Relaxed structures from a DFT study of these cases:
- Ti in place of one W atom in the top plane of the W(110) surface
- Ti in place of one W atom 2.2 Å below the W(110) surface
- Ti in place of one W atom 4.4 Å below the W(110) surface

They can include metastable forms, forms that only their symmetry keeps from distorting, and reference structures, such as a clean host or a free molecule. Many lattices were held, and may come from another functional. Learned potentials proposed many of the starting structures, and made any amorphous part.

A slab (1 Ti and 47 W atoms), relaxed in rev-vdW-DF2 with the first 16 atoms held:
48
Lattice="7.7703 0 0 -2.5901 7.3259 0 0 0 24.7" pbc="T T F"
W 0 0 5.5
W 2.59 0.916 5.5
W 5.18 1.831 5.5
W 0 2.747 5.5
W 2.59 3.663 5.5
W 5.18 4.579 5.5
W 0 5.494 5.5
W 2.59 6.41 5.5
W 3.885 0 7.743
W 6.475 0.916 7.743
W 1.295 1.831 7.743
W 3.885 2.747 7.743
W -1.295 3.663 7.743
W 1.295 4.579 7.743
W 3.885 5.494 7.743
W -1.295 6.41 7.743
W 0 0 9.99
W 2.59 0.916 9.989
W 5.18 1.831 9.985
W 0 2.747 9.993
W 2.59 3.663 9.985
W 5.18 4.579 9.989
W 0 5.495 9.99
W 2.59 6.41 9.993
W 3.886 0.002 12.224
W 6.48 0.913 12.232
W 1.297 1.833 12.224
W 3.885 2.747 12.23
W 6.473 3.661 12.224
W 1.291 4.582 12.232
W 3.884 5.492 12.224
W -1.295 6.41 12.224
W 0 0 14.476
W 2.581 0.902 14.49
W 5.177 1.834 14.467
W 0 2.747 14.477
W 2.594 3.66 14.467
W 5.19 4.592 14.49
W 0 5.494 14.476
W 2.59 6.41 14.477
W 3.917 0.016 16.633
W 6.49 0.906 16.63
W 1.299 1.867 16.632
W 3.885 2.747 16.644
W 6.471 3.628 16.632
W 1.281 4.589 16.629
W 3.853 5.479 16.632
Ti -1.295 6.41 16.754

A slab (1 Ti and 47 W atoms), relaxed in rev-vdW-DF2 with the first 16 atoms held:
48
Lattice="7.7703 0 0 -2.5901 7.3259 0 0 0 24.7" pbc="T T F"
W 0 0 5.5
W 2.59 0.916 5.5
W 5.18 1.831 5.5
W 0 2.747 5.5
W 2.59 3.663 5.5
W 5.18 4.579 5.5
W 0 5.494 5.5
W 2.59 6.41 5.5
W 3.885 0 7.743
W 6.475 0.916 7.743
W 1.295 1.831 7.743
W 3.885 2.747 7.743
W -1.295 3.663 7.743
W 1.295 4.579 7.743
W 3.885 5.494 7.743
W -1.295 6.41 7.743
W 0 0.002 9.988
W 2.59 0.916 9.987
W 5.18 1.83 9.988
W -0.002 2.749 9.994
W 2.589 3.662 9.988
W 5.18 4.579 9.988
W 0.001 5.495 9.988
W 2.593 6.409 9.994
W 3.883 0.002 12.22
W 6.475 0.916 12.226
W 1.297 1.83 12.22
W 3.887 2.749 12.227
W -1.294 3.663 12.222
W 1.295 4.579 12.226
W 3.885 5.495 12.222
W -1.296 6.409 12.227
W 0.003 0.003 14.472
W 2.591 0.916 14.477
W 5.179 1.829 14.472
W 0.002 2.746 14.478
W 2.589 3.66 14.472
Ti 5.181 4.579 14.464
W 0.002 5.498 14.472
W 2.589 6.412 14.477
W 3.883 0.002 16.646
W 6.476 0.916 16.637
W 1.299 1.829 16.646
W 3.896 2.761 16.623
W -1.283 3.655 16.644
W 1.296 4.579 16.637
W 3.875 5.502 16.644
W -1.304 6.397 16.623

A slab (1 Ti and 47 W atoms), relaxed in rev-vdW-DF2 with the first 16 atoms held:
48
Lattice="7.7703 0 0 -2.5901 7.3259 0 0 0 24.7" pbc="T T F"
W 0 0 5.5
W 2.59 0.916 5.5
W 5.18 1.831 5.5
W 0 2.747 5.5
W 2.59 3.663 5.5
W 5.18 4.579 5.5
W 0 5.494 5.5
W 2.59 6.41 5.5
W 3.885 0 7.743
W 6.475 0.916 7.743
W 1.295 1.831 7.743
W 3.885 2.747 7.743
W -1.295 3.663 7.743
W 1.295 4.579 7.743
W 3.885 5.494 7.743
W -1.295 6.41 7.743
W 7.766 0.003 9.984
W 2.585 0.909 9.995
W 5.177 1.834 9.982
W 0 2.747 9.988
W 2.594 3.661 9.982
W 5.186 4.586 9.995
W 0.005 5.491 9.984
W 2.59 6.41 9.988
W 3.889 0.004 12.219
W 6.474 0.917 12.219
W 1.298 1.836 12.219
W 3.885 2.747 12.22
W 6.473 3.659 12.219
W 1.296 4.578 12.219
W 3.882 5.491 12.219
Ti -1.295 6.41 12.215
W 7.769 0.002 14.468
W 2.588 0.913 14.461
W 5.178 1.834 14.472
W 0.001 2.747 14.467
W 2.594 3.661 14.472
W 5.183 4.582 14.461
W 0.003 5.493 14.468
W 2.591 6.41 14.467
W 6.484 0.91 16.625
W 1.294 1.831 16.634
W 3.886 2.747 16.632
W -1.292 3.663 16.634
W 1.288 4.584 16.625
W 3.886 5.496 16.634
W -1.294 6.41 16.632
W 1.296 7.324 16.634
